Relaxed surfaces of N7Al3C3 (R3)

Miller indices refer to the conventional cell with roughly a = 13.9 Å, c = 3.1 Å. A slab's termination, or an adsorbate's site, needn't be the most stable one. Unless it was free, the lattice is the bulk crystal's, which may come from another functional.

A (10-11) slab (12 Al, 12 C and 28 N atoms), relaxed in r2SCAN with the first 22 atoms held:
52
Lattice="8.113 0 0 -3.8465 7.1432 0 0 0 25.2983" pbc="T T F"
N 2.609 3.762 10.239
Al 4.17 4.727 10.563
Al 2.185 7.052 10.822
N 3.849 6.445 10.856
Al 0.907 0.378 11.335
N 5.922 1.7 11.323
N -1.311 6.626 11.461
C 5.376 2.667 11.729
C -0.201 6.471 11.836
N 4.812 3.734 12.089
N 1.006 6.306 12.157
N 0.809 1.055 13.141
C 1.526 2.082 13.277
N 2.189 3.059 13.33
Al 3.75 4.024 13.653
N 3.429 5.742 13.947
Al 1.765 6.349 13.913
N 5.502 0.997 14.413
Al -3.36 6.818 14.426
N -1.731 5.923 14.551
C 4.956 1.964 14.819
C -0.621 5.767 14.927
N 3.226 4.583 6.615
C 2.657 3.529 6.891
N 2.066 2.511 7.114
N 0.196 0.155 7.588
Al 4.302 5.554 7.601
Al 1.659 1.079 8.119
N 6.494 2.649 8.138
N -0.673 7.139 8.174
Al 6.881 0.907 8.259
C 5.83 3.547 8.542
C 0.436 7.134 8.575
N 5.159 4.529 8.923
N 1.629 7.09 8.986
N 1.35 1.683 9.941
C 1.999 2.752 10.132
N 4.391 3.042 15.115
N 0.595 5.624 15.209
N 0.245 0.369 16.125
C 1.175 1.17 16.419
N 2.059 1.925 16.622
Al 3.466 3.118 16.865
N 2.843 4.757 17.123
Al 1.206 5.54 17.132
Al 3.789 6.271 17.482
N 5.939 0.025 17.753
C 5.334 1.117 17.79
N 4.705 2.129 17.813
N -0.415 5.411 17.91
C -1.581 5.7 18.114
N -2.744 5.976 18.344
